Relaxed point defects in Ge4SSe3 (Pm)

Each is one defect in a periodic cell, named by the atoms that it adds and removes. Nearby atoms may have rearranged, and its site needn't be the most stable one. Unless it was free, the lattice is the bulk crystal's, which may come from another functional.

One interstitial Ge atom (Ge25S6Se18, charge +3, atomic moments summing to 0.7 μB), relaxed in r2SCAN+rVV10:
49
Lattice="0.0419 -3.7514 -9.0535 0 -11.2542 0 -10.8236 0 -4.5137" pbc="T T T"
Ge -9.521 -14.974 -13.035
Se -9.229 -9.379 -11.42
Se -9.249 -5.613 -11.383
Se -9.167 -13.113 -11.338
Ge -6.678 -13.11 -10.689
Ge -6.752 -5.615 -10.693
Ge -5.962 -9.316 -10.36
Ge -1.361 -5.635 -9.453
Ge -1.521 -13.2 -9.279
Se -7.171 -3.744 -9.06
Se -6.95 -11.265 -8.987
Se -3.705 -9.429 -9.039
Se -7.037 -7.42 -8.958
Se -3.828 -5.651 -8.895
Se -3.947 -13.157 -8.759
Ge -9.454 -11.268 -8.615
Ge -9.52 -7.548 -8.592
Ge -9.665 -3.668 -8.59
Ge -3.998 -7.594 -7.287
Ge -4.109 -11.16 -7.219
Ge -4.097 -3.831 -7.076
S -1.556 -7.41 -6.992
Se -9.351 -9.396 -6.883
Se -9.33 -5.598 -6.911
Se -9.301 -1.812 -6.876
S -1.667 -11.307 -6.841
S -1.689 -3.718 -6.631
Ge -6.8 -9.275 -6.258
Ge -6.806 -1.884 -6.301
Ge -6.777 -5.578 -6.197
Ge -0.705 -9.321 -5.927
Ge -1.15 -5.619 -5.217
Ge -1.368 -13.071 -5.096
Se -7.068 -11.217 -4.62
Se -7.121 -7.449 -4.516
Se -7.177 -3.732 -4.532
Se -3.864 -1.972 -4.512
Se -3.753 -9.436 -4.417
Se -3.598 -5.722 -4.431
Ge -9.589 -7.599 -4.045
Ge -9.589 -3.723 -4.001
Ge -1.429 -9.63 -3.417
Ge -4.728 -11.35 -2.979
Ge -4.13 -7.544 -2.754
Ge -3.931 -3.823 -2.777
S -1.561 -3.58 -2.167
S -1.792 -7.732 -2.052
S -2.169 -11.267 -1.827
Ge -0.661 -5.305 -0.825

S in place of one Ge atom (Ge23S7Se18, charge +2), loosely relaxed in r2SCAN+rVV10:
48
Lattice="0.0419 -3.7514 -9.0535 0 -11.2542 0 -10.8236 0 -4.5137" pbc="T T T"
Se -9.332 -12.975 -11.545
Se -9.185 -9.338 -11.537
Se -9.269 -5.595 -11.507
Ge -6.738 -9.392 -10.89
Ge -6.864 -5.472 -10.661
S -7.318 -13.029 -10.59
Ge -1.294 -9.464 -9.575
Ge -1.251 -5.62 -9.555
Se -7.376 -11.291 -9.198
Se -7.027 -7.54 -9.206
Se -3.742 -13.165 -9.022
Se -3.757 -9.45 -8.983
Se -3.715 -5.663 -9.003
Se -7.618 -3.98 -8.738
Ge -9.472 -7.503 -8.595
Ge -9.917 -11.219 -8.329
Ge -10.198 -3.659 -8.222
Ge -4.008 -11.327 -7.293
Ge -3.983 -7.558 -7.316
Ge -3.985 -3.775 -7.331
Se -8.784 -5.557 -7.005
Se -9.084 -9.304 -6.873
S -1.637 -7.557 -6.762
S -1.642 -11.304 -6.718
S -1.654 -3.774 -6.71
Se -9.338 -1.797 -6.679
Ge -6.725 -1.809 -6.263
Ge -6.567 -9.332 -6.231
Ge -6.205 -5.541 -6.004
Ge -1.316 -13.167 -5.182
Ge -1.248 -9.422 -5.198
Ge -1.242 -5.693 -5.229
Se -7.014 -11.201 -4.554
Se -3.662 -9.45 -4.461
Se -6.816 -7.514 -4.454
Se -6.908 -3.628 -4.478
Se -3.67 -5.683 -4.431
Se -3.686 -1.94 -4.421
Ge -9.291 -7.315 -4.323
Ge -9.506 -11.268 -4.177
Ge -9.446 -3.72 -4.168
Ge -3.965 -11.296 -2.738
Ge -3.943 -7.587 -2.724
Ge -3.967 -3.812 -2.736
S -1.602 -7.515 -2.158
S -1.61 -11.266 -2.128
S -1.627 -3.794 -2.055
Ge -1.312 -9.379 -0.585

S in place of one Ge atom (Ge23S7Se18, charge +1, atomic moments summing to 0.7 μB), loosely relaxed in r2SCAN+rVV10:
48
Lattice="0.0419 -3.7514 -9.0535 0 -11.2542 0 -10.8236 0 -4.5137" pbc="T T T"
Se -9.299 -12.974 -11.477
Se -9.203 -9.312 -11.482
Se -9.092 -5.551 -11.336
Ge -6.73 -9.337 -10.841
S -7.216 -12.827 -10.697
Ge -6.608 -5.58 -10.614
Se -7.345 -11.212 -9.196
Se -7.083 -7.555 -9.084
Se -3.66 -13.19 -8.997
Se -3.732 -9.443 -8.985
Se -3.672 -5.683 -8.996
Se -6.871 -3.885 -8.744
Ge -9.579 -7.543 -8.592
Ge -9.346 -3.728 -8.527
Ge -10.033 -11.284 -8.286
Ge -3.976 -11.335 -7.296
Ge -4.002 -7.546 -7.305
Ge -3.938 -3.803 -7.294
Se -9.355 -5.634 -6.893
Se -9.237 -9.348 -6.827
Se -9.209 -1.879 -6.777
S -1.64 -11.305 -6.684
S -1.662 -7.534 -6.7
S -1.614 -3.795 -6.673
Ge -6.846 -5.533 -6.439
Ge -6.716 -9.33 -6.25
Ge -6.665 -1.747 -6.221
Ge -1.303 -9.414 -5.16
Ge -1.277 -5.693 -5.113
Ge -1.321 -1.93 -5.121
Se -7.02 -3.716 -4.657
Se -7.004 -7.428 -4.623
Se -7.02 -11.157 -4.493
Se -3.721 -9.447 -4.459
Se -3.708 -5.683 -4.437
Se -3.729 -1.926 -4.431
Ge -9.46 -7.351 -4.206
Ge -9.475 -11.273 -4.034
Ge -9.502 -3.638 -4.046
Ge -4.027 -7.562 -2.755
Ge -3.939 -11.305 -2.743
Ge -3.998 -3.821 -2.733
S -1.689 -7.538 -2.159
S -1.564 -11.294 -2.147
S -1.655 -3.792 -2.149
Ge -1.268 -9.369 -0.576
Ge -1.331 -5.68 -0.603
Ge -1.261 -1.974 -0.574

Se in place of one Ge atom (Ge23S6Se19, charge +2), loosely relaxed in r2SCAN+rVV10:
48
Lattice="0.0419 -3.7514 -9.0535 0 -11.2542 0 -10.8236 0 -4.5137" pbc="T T T"
Se -9.364 -12.997 -11.573
Se -9.197 -9.345 -11.521
Se -9.283 -5.589 -11.508
Ge -6.737 -9.376 -10.881
Ge -6.851 -5.481 -10.721
Se -7.203 -13.081 -10.607
Ge -1.31 -13.14 -9.607
Ge -1.29 -9.467 -9.545
Ge -1.269 -5.634 -9.539
Se -7.046 -7.51 -9.208
Se -7.401 -11.22 -9.133
Se -3.791 -13.172 -9.007
Se -3.771 -9.452 -8.987
Se -3.742 -5.671 -9.006
Se -7.593 -3.897 -8.836
Ge -9.473 -7.481 -8.565
Ge -9.961 -11.221 -8.324
Ge -10.159 -3.677 -8.221
Ge -4.028 -11.317 -7.28
Ge -4 -7.564 -7.308
Ge -4.008 -3.792 -7.314
Se -8.819 -5.565 -6.952
Se -9.069 -9.32 -6.884
S -1.642 -7.553 -6.783
S -1.656 -11.317 -6.724
S -1.663 -3.777 -6.731
Se -9.339 -1.802 -6.672
Ge -6.731 -1.812 -6.27
Ge -6.519 -9.321 -6.206
Ge -6.241 -5.541 -6.029
Ge -1.244 -9.423 -5.229
Ge -1.22 -5.688 -5.25
Ge -1.291 -1.931 -5.195
Se -7.011 -11.197 -4.562
Se -6.807 -7.5 -4.455
Se -6.91 -3.631 -4.5
Se -3.645 -9.441 -4.449
Se -3.645 -5.693 -4.425
Se -3.655 -1.939 -4.41
Ge -9.295 -7.305 -4.338
Ge -9.516 -11.275 -4.199
Ge -9.446 -3.726 -4.163
Ge -3.946 -11.294 -2.74
Ge -3.923 -7.58 -2.713
Ge -3.94 -3.822 -2.74
S -1.609 -11.27 -2.114
S -1.594 -7.53 -2.131
S -1.62 -3.8 -2.036

Ge in place of one S atom (Ge25S5Se18, charge -2), loosely relaxed in r2SCAN+rVV10:
48
Lattice="0.0419 -3.7514 -9.0535 0 -11.2542 0 -10.8236 0 -4.5137" pbc="T T T"
Se -9.192 -13.104 -11.429
Se -9.137 -9.354 -11.392
Se -9.146 -5.611 -11.417
Ge -6.673 -12.992 -10.759
Ge -6.64 -5.554 -10.801
Ge -6.633 -9.41 -10.726
Se -7.091 -11.209 -9.108
Se -6.991 -7.464 -9.106
Se -7.015 -3.682 -9.122
Se -3.607 -13.173 -8.933
Se -3.68 -9.409 -8.921
Se -3.609 -5.695 -8.941
Ge -9.475 -7.499 -8.613
Ge -9.491 -3.72 -8.589
Ge -10.354 -11.236 -8.215
Ge -4.025 -11.316 -7.268
Ge -3.878 -3.816 -7.27
Ge -3.959 -7.523 -7.219
Se -9.161 -5.604 -6.937
Se -9.284 -9.266 -6.836
Se -9.269 -1.926 -6.837
S -1.682 -11.258 -6.596
S -1.647 -7.539 -6.571
S -1.566 -3.8 -6.628
Ge -6.791 -9.355 -6.321
Ge -6.672 -5.576 -6.264
Ge -6.763 -1.786 -6.313
Ge -1.325 -13.119 -5.066
Ge -1.403 -9.444 -5.012
Ge -1.298 -5.675 -5.037
Se -7.154 -11.207 -4.618
Se -7.056 -7.467 -4.617
Se -7.02 -3.694 -4.607
Se -3.854 -9.397 -4.49
Se -3.784 -5.662 -4.463
Se -3.781 -1.96 -4.527
Ge -9.53 -3.757 -4.061
Ge -9.633 -11.233 -4.017
Ge -9.578 -7.476 -4.049
Ge -3.934 -11.332 -2.818
Ge -4.091 -7.538 -2.755
Ge -4.042 -3.788 -2.773
Ge -1.535 -11.254 -2.177
S -1.726 -7.486 -2.187
S -1.692 -3.818 -2.186
Ge -1.307 -5.657 -0.657
Ge -1.209 -9.323 -0.606
Ge -1.206 -1.959 -0.617

Ge in place of one S atom (Ge25S5Se18, charge -1, atomic moments summing to 0.6 μB), loosely relaxed in r2SCAN+rVV10:
48
Lattice="0.0419 -3.7514 -9.0535 0 -11.2542 0 -10.8236 0 -4.5137" pbc="T T T"
Ge -9.599 -11.258 -13.045
Se -9.174 -13.129 -11.405
Se -9.155 -9.366 -11.385
Se -9.123 -5.627 -11.408
Ge -6.633 -5.559 -10.772
Ge -6.656 -13.008 -10.729
Ge -6.641 -9.42 -10.726
Se -7.072 -11.217 -9.092
Se -7.006 -7.472 -9.109
Se -7.013 -3.694 -9.089
Se -3.588 -13.158 -8.932
Se -3.7 -9.404 -8.929
Se -3.65 -5.689 -8.929
Ge -9.493 -7.503 -8.62
Ge -9.504 -3.725 -8.592
Ge -10.321 -11.266 -8.241
Ge -4.019 -11.303 -7.26
Ge -3.895 -3.804 -7.263
Ge -3.99 -7.528 -7.215
Se -9.291 -9.305 -6.868
Se -9.196 -5.614 -6.93
Se -9.277 -1.925 -6.84
S -1.574 -3.802 -6.664
S -1.659 -11.243 -6.629
S -1.653 -7.528 -6.615
Ge -6.805 -9.358 -6.323
Ge -6.725 -5.597 -6.278
Ge -6.766 -1.794 -6.322
Ge -1.239 -13.134 -5.141
Ge -1.331 -9.403 -5.08
Ge -1.283 -5.668 -5.067
Se -7.131 -11.211 -4.62
Se -7.154 -7.483 -4.631
Se -7.029 -3.704 -4.622
Se -3.793 -9.4 -4.468
Se -3.763 -5.651 -4.467
Se -3.698 -1.906 -4.473
Ge -9.59 -11.255 -4.013
Ge -9.522 -3.769 -4.046
Ge -3.957 -11.28 -2.777
Ge -4.087 -7.525 -2.764
Ge -4.058 -3.768 -2.778
Ge -1.492 -11.285 -2.166
S -1.713 -7.45 -2.169
S -1.706 -3.803 -2.151
Ge -1.256 -9.28 -0.688
Ge -1.314 -5.621 -0.606
Ge -1.256 -1.98 -0.59

Ge in place of one Se atom (Ge25S6Se17, charge -2), loosely relaxed in r2SCAN+rVV10:
48
Lattice="0.0419 -3.7514 -9.0535 0 -11.2542 0 -10.8236 0 -4.5137" pbc="T T T"
Se -9.213 -13.104 -11.485
Se -9.193 -9.376 -11.504
Se -9.271 -5.586 -11.497
Ge -6.727 -9.343 -10.758
Ge -6.799 -5.607 -10.777
Ge -6.779 -13.042 -10.726
Ge -1.316 -5.642 -9.6
Se -7.261 -11.188 -9.096
Se -7.217 -7.48 -9.093
Se -7.204 -3.722 -9.114
Se -3.733 -13.164 -8.969
Se -3.724 -9.387 -8.912
Se -3.745 -5.674 -8.903
Ge -9.803 -11.16 -8.472
Ge -9.727 -7.581 -8.492
Ge -9.651 -3.746 -8.445
Ge -3.959 -11.287 -7.252
Ge -3.896 -7.536 -7.187
Ge -3.978 -3.758 -7.245
Se -9.318 -9.353 -6.833
Se -9.238 -5.642 -6.811
Se -9.257 -1.838 -6.8
S -1.628 -11.276 -6.725
S -1.568 -7.55 -6.705
S -1.615 -3.756 -6.746
Ge -6.71 -5.598 -6.282
Ge -6.73 -1.798 -6.284
Ge -5.861 -9.34 -5.895
Ge -1.243 -13.141 -5.188
Ge -1.164 -5.653 -5.197
Ge -1.409 -9.425 -5.1
Se -7.048 -3.708 -4.617
Se -6.989 -11.262 -4.524
Se -6.962 -7.415 -4.536
Se -3.637 -5.647 -4.493
Se -3.686 -1.928 -4.496
Ge -3.784 -9.408 -4.407
Ge -9.507 -11.207 -4.16
Ge -9.459 -7.505 -4.172
Ge -9.549 -3.757 -4.136
Ge -4.073 -11.298 -2.805
Ge -4.086 -7.52 -2.798
Ge -4.005 -3.795 -2.836
S -1.736 -11.319 -2.133
S -1.736 -7.486 -2.133
S -1.689 -3.768 -2.109
Ge -1.273 -9.399 -0.666
Ge -1.332 -5.662 -0.565

Ge in place of one Se atom (Ge25S6Se17, charge -1, atomic moments summing to 0.6 μB), relaxed in r2SCAN+rVV10:
48
Lattice="0.0419 -3.7514 -9.0535 0 -11.2542 0 -10.8236 0 -4.5137" pbc="T T T"
Se -9.236 -13.093 -11.494
Se -9.212 -9.363 -11.501
Se -9.256 -5.581 -11.486
Ge -6.806 -13.036 -10.751
Ge -6.762 -9.317 -10.767
Ge -6.8 -5.593 -10.776
Ge -1.275 -9.421 -9.593
Ge -1.285 -5.662 -9.587
Se -7.269 -11.184 -9.114
Se -7.227 -7.458 -9.092
Se -7.205 -3.706 -9.118
Se -3.735 -13.168 -8.985
Se -3.749 -5.669 -8.958
Se -3.734 -9.402 -8.937
Ge -9.766 -11.154 -8.456
Ge -9.715 -7.571 -8.456
Ge -9.652 -3.75 -8.475
Ge -4.012 -11.298 -7.277
Ge -4.009 -3.772 -7.281
Ge -3.95 -7.532 -7.249
Se -9.256 -9.354 -6.812
Se -9.246 -5.633 -6.815
Se -9.281 -1.837 -6.826
S -1.66 -11.264 -6.711
S -1.606 -7.555 -6.701
S -1.641 -3.78 -6.745
Ge -6.714 -5.595 -6.281
Ge -6.747 -1.787 -6.301
Ge -5.913 -9.337 -5.906
Ge -1.204 -13.148 -5.213
Ge -1.184 -5.659 -5.191
Ge -1.404 -9.424 -5.12
Se -7.055 -3.694 -4.63
Se -6.986 -11.259 -4.528
Se -6.96 -7.407 -4.53
Ge -3.835 -9.413 -4.383
Se -3.643 -5.661 -4.442
Se -3.642 -1.952 -4.448
Ge -9.507 -11.203 -4.159
Ge -9.464 -7.49 -4.181
Ge -9.544 -3.735 -4.118
Ge -3.962 -11.334 -2.823
Ge -4.033 -7.526 -2.78
Ge -3.981 -3.811 -2.773
S -1.681 -11.315 -2.122
S -1.707 -7.503 -2.121
S -1.663 -3.784 -2.091
Ge -1.269 -9.396 -0.627
